Relaxed surfaces of SnZnIn22O32 (P-42m)

Miller indices refer to the conventional cell with roughly a = 9.2 Å, c = 9.2 Å. A slab's termination, or an adsorbate's site, needn't be the most stable one. Unless it was free, the lattice is the bulk crystal's, which may come from another functional.

A (111) slab (44 In, 64 O, 2 Sn and 2 Zn atoms), relaxed in r2SCAN+rVV10 with the first 44 atoms held:
112
Lattice="13.0284 0 0 6.5135 11.2833 0 0 0 24.3243" pbc="T T F"
O 0.013 0.007 10.823
O 6.502 0.031 11.005
O 3.277 5.616 11.005
O 5.041 2.91 11.118
O 7.985 2.892 11.092
O 11.554 2.878 11.102
O 14.5 2.897 11.128
O 6.497 5.469 11.092
O 13.043 5.484 11.083
O 9.751 5.63 11.094
O 14.8 8.545 11.088
O 8.269 8.567 11.102
O 11.27 8.554 11.083
O 17.767 8.56 11.109
O 9.758 11.11 11.128
O 16.296 11.108 11.109
In 3.262 1.884 11.825
In 9.763 1.883 11.824
In 6.512 7.514 11.824
In 13.027 7.522 11.835
In 6.552 3.783 12.489
In 12.987 3.812 12.495
In 9.794 9.342 12.495
In 16.258 9.388 12.501
Sn -0.001 -0.001 13.157
In 6.513 -0.001 13.157
In 3.255 5.641 13.157
Zn 9.77 5.641 13.157
O 6.523 2.039 13.845
O 5.027 4.63 13.845
O 8.079 4.665 13.824
O 13.013 2.202 13.927
O 11.46 4.686 13.855
O 14.512 4.655 13.881
O 9.788 7.582 13.855
O 16.262 7.662 13.898
O 8.413 10.169 13.927
O 11.287 10.241 13.881
O 14.765 10.253 13.898
O 3.243 1.872 14.005
O 9.781 1.855 13.997
O 6.496 7.543 13.997
O 13.042 7.531 14.007
O 17.64 10.185 13.95
In 0.028 0.016 6.891
In 6.459 0.068 6.921
In 3.288 5.56 6.921
In 9.696 5.599 6.956
In 9.758 1.906 7.629
In 6.529 7.499 7.629
Sn 13.009 7.511 7.679
O 11.509 0.884 8.544
Zn 3.254 1.879 8.492
O 6.52 9.526 8.544
O 7.98 0.849 8.595
O 1.603 0.925 8.59
O 9.779 3.91 8.641
O 4.725 6.486 8.595
O 8.275 6.514 8.641
O 4.923 0.915 8.652
O 3.254 3.806 8.652
O 14.685 6.55 8.673
O 11.381 6.571 8.703
O 13.014 9.443 8.673
O 6.534 3.773 8.815
O 13.011 3.785 8.822
O 9.783 9.376 8.822
O 16.273 9.396 8.797
In 6.515 1.898 9.745
In 13.02 1.89 9.7
In 4.901 4.694 9.745
In 16.286 7.525 9.746
In 8.147 10.331 9.7
In 14.66 10.343 9.746
In 17.914 10.343 9.691
In 8.161 4.712 9.8
In 11.379 4.71 9.806
In 14.647 4.69 9.761
In 9.768 7.5 9.806
In 11.385 10.341 9.761
In 4.885 2.82 15.217
In 8.157 2.842 15.187
In 11.395 2.867 15.233
In 6.539 5.644 15.187
In 12.998 5.641 15.226
In 8.181 8.436 15.233
In 11.384 8.437 15.226
In 14.635 2.846 15.262
In 14.647 8.457 15.278
In 17.891 8.457 15.28
In 9.781 11.252 15.262
In 16.269 11.266 15.28
O 6.518 3.763 16.118
O 13.02 3.798 16.218
O 9.798 9.377 16.218
O 16.253 9.384 16.247
O 1.702 0.983 16.28
O 4.821 0.986 16.273
O 8.192 1 16.266
O 11.327 0.998 16.277
O 3.264 3.682 16.273
O 9.757 3.658 16.297
O 4.962 6.595 16.266
O 8.046 6.621 16.297
O 11.494 6.636 16.324
O 14.567 6.611 16.302
O 6.528 9.311 16.277
O 13.008 9.311 16.302
In 9.776 5.645 16.361
In 19.537 11.28 16.54
In 16.275 5.645 16.607
In 13.026 11.273 16.607

A (111) slab (44 In, 64 O, 2 Sn and 2 Zn atoms), relaxed in r2SCAN+rVV10 with the first 44 atoms held:
112
Lattice="13.0284 0 0 6.5135 11.2833 0 0 0 24.9778" pbc="T T F"
O 13.041 7.53 10.818
O 9.792 1.855 10.999
O 6.502 7.553 10.999
O 6.529 1.723 11.078
O 13.012 1.709 11.086
O 3.237 1.869 11.088
O 4.756 4.794 11.078
O 8.287 4.785 11.082
O 11.254 4.799 11.103
O 14.784 4.806 11.096
O 9.783 7.347 11.103
O 16.273 7.349 11.122
O 7.985 10.415 11.086
O 11.554 10.401 11.096
O 14.5 10.419 11.122
O 18.069 10.433 11.112
In 6.514 3.761 11.83
In 13.027 3.753 11.819
In 9.763 9.406 11.819
In 16.291 9.406 11.819
In 0.039 0.022 12.483
In 6.474 0.051 12.489
In 3.281 5.581 12.489
In 9.745 5.627 12.495
Zn 3.256 1.88 13.151
In 9.77 1.88 13.151
In 6.513 7.522 13.151
Sn 13.027 7.522 13.151
O 1.566 0.904 13.818
O 4.947 0.926 13.849
O 11.542 0.869 13.839
O 3.275 3.821 13.849
O 6.523 9.561 13.839
O 7.999 0.895 13.875
O 9.748 3.901 13.892
O 11.126 6.424 13.944
O 14.928 6.408 13.922
O 4.774 6.48 13.875
O 8.252 6.492 13.892
O 13.013 9.725 13.922
O 6.529 3.77 14.001
O 13.011 3.783 13.991
O 9.781 9.377 13.991
O 16.271 9.395 13.999
In 3.36 1.854 6.934
In 6.431 7.554 6.917
Sn 6.529 3.747 7.696
In 9.72 9.437 7.814
In 13.045 3.735 8.398
Zn 16.327 9.397 8.514
O 3.258 0.184 8.613
O 1.776 2.74 8.604
O 13.03 5.701 8.633
O 4.967 8.41 8.621
O 7.977 8.384 8.594
O 4.807 2.779 8.662
O 11.325 2.776 8.695
O 6.493 5.714 8.655
O 14.71 8.491 8.701
O 0.041 0.022 8.813
O 6.474 0.037 8.788
O 3.262 5.592 8.819
O 9.762 5.632 8.792
O 11.306 8.53 8.777
O 16.287 11.259 8.757
O 7.998 2.891 8.877
In 14.673 6.634 9.649
In 13.046 9.405 9.62
In 8.146 0.923 9.681
In 11.374 0.9 9.699
In 9.729 3.749 9.724
In 8.146 6.574 9.747
In 11.387 6.628 9.666
In 6.495 9.423 9.748
In 1.655 0.925 9.821
In 4.887 0.939 9.82
In 3.286 3.744 9.83
In 4.861 6.583 9.756
In 6.496 1.876 15.162
In 13.032 1.879 15.175
In 4.881 4.731 15.186
In 8.119 4.743 15.248
In 14.683 4.686 15.223
In 9.704 7.491 15.246
In 8.115 10.326 15.151
In 11.399 10.389 15.17
In 14.654 10.357 15.242
In 11.373 4.694 15.269
In 16.35 7.491 15.294
In 17.937 10.283 15.259
O 0.022 0.015 16.123
O 4.989 8.4 16.124
O 6.494 0.046 16.186
O 3.277 5.584 16.22
O 9.739 5.62 16.242
In 3.268 1.883 16.326
O 11.451 2.835 16.26
O 14.57 2.85 16.275
O 13.025 5.567 16.272
O 14.724 8.501 16.275
O 16.292 11.212 16.267
O 5.019 2.885 16.379
O 7.985 2.889 16.408
O 6.49 5.43 16.408
O 8.304 8.586 16.38
O 11.257 8.561 16.386
O 9.766 11.143 16.357
In 13.003 7.538 16.511
In 9.737 1.888 16.617
In 6.462 7.549 17.439
In 6.456 3.877 18.107
In 9.638 9.385 18.086
